Crystal record: CaMgTi2P4 (P4/mmm)

The formula and the starting structure were drawn at random, so another structure may well be more stable.

The DFT code relaxed the cell in PBE, with the DFT code's soft PAW datasets, plane waves to 420 eV, Gaussian smearing of 0.1 eV. A copy was also relaxed with the machine-learned potential MACE-MPA-0 and r2SCAN.

Computing times, on virtual CPUs of a shared Intel Xeon (Granite Rapids) server
Method | k-points | One run
PBE | 7×7×7 | 18 s on 1 CPU
r2SCAN | 7×7×7 | 30 s on 1 CPU
MACE-MPA-0 | n/a | under 1 s on 1 CPU
One run is the wall time to compute the 8-atom cell from scratch, at fixed geometry with those k-points, plus any analysis of its bands, orbitals and charges, which differs between methods.

The density of states is a broadened average over interpolated bands, and can be 20% or more from the value at the Fermi level itself. PBE: This metal's phonons change too much with the k-mesh or smearing to give. The formation energy's elemental references include orthorhombic P.

data_CaMgTi2P4
_symmetry_space_group_name_H-M 'P4/mmm'
_symmetry_Int_Tables_number 123
_cell_length_a 5.255
_cell_length_b 5.255
_cell_length_c 5.219
_cell_angle_alpha 90
_cell_angle_beta 90
_cell_angle_gamma 90
loop_
_atom_site_label
_atom_site_fract_x
_atom_site_fract_y
_atom_site_fract_z
Mg1 0.5 0.5 0.5
P1 0 0.5 0.5
P2 0 0 0
P3 0.5 0.5 0
Ca1 0 0 0.5
Ti1 0 0.5 0

At 0 K, PBE finds it unstable, with imaginary vibration at the zone centre (down to 96i cm⁻¹).

Property | Method and value
Formation energy (eV/atom) | PBE gives −0.747, MACE-MPA-0 gives −0.729, r2SCAN gives −0.858
Volume per atom (Å³) | PBE gives 18.02, MACE-MPA-0 gives 18.02, r2SCAN gives 17.97
Bulk modulus (GPa) | PBE gives 90, MACE-MPA-0 gives 82, r2SCAN gives 95
Density of states at E_F (states/eV per atom) | PBE gives 0.33, r2SCAN gives 0.27
Shear modulus (GPa) | PBE gives 50, MACE-MPA-0 gives 48, r2SCAN gives 57
Debye temperature from elasticity (K) | PBE gives 496, MACE-MPA-0 gives 482, r2SCAN gives 525

It has no band gap in PBE, and the states at the Fermi level are mainly Ti d and P p.